Relaxed point defects in UIrSi3 (I4mm)

Each is one defect in a periodic cell, named by the atoms that it adds and removes. Nearby atoms may have rearranged, and its site needn't be the most stable one. Unless it was free, the lattice is the bulk crystal's, which may come from another functional.

One interstitial H atom (HIr4Si12U4), relaxed in r2SCAN with the lattice free:
21
Lattice="2.192 2.0925 4.9424 -6.2883 2.0855 4.8232 -4.2467 -8.3425 -0.0698" pbc="T T T"
Si -2.015 -2.048 0.79
Si -4.181 -6.239 2.22
Si -2.096 -4.179 2.271
Si -2.126 0.086 2.267
Si -3.776 -2.062 2.428
Ir -4.256 -4.153 3.318
Ir -4.286 0.024 3.301
Ir -0.043 0.025 3.396
U -6.346 -2.1 4.807
U -2.119 -6.19 4.877
U -2.042 -2.007 4.948
U -2.093 2.1 4.906
Si -8.412 -4.174 5.614
Si -4.31 0.032 5.638
Si -4.162 -4.101 5.667
H -2.561 0.036 5.893
Si -6.237 -4.135 7.093
Si -6.275 0.025 7.125
Si -4.17 -1.995 7.152
Si -4.196 2.057 7.159
Ir -6.301 -2.064 8.209
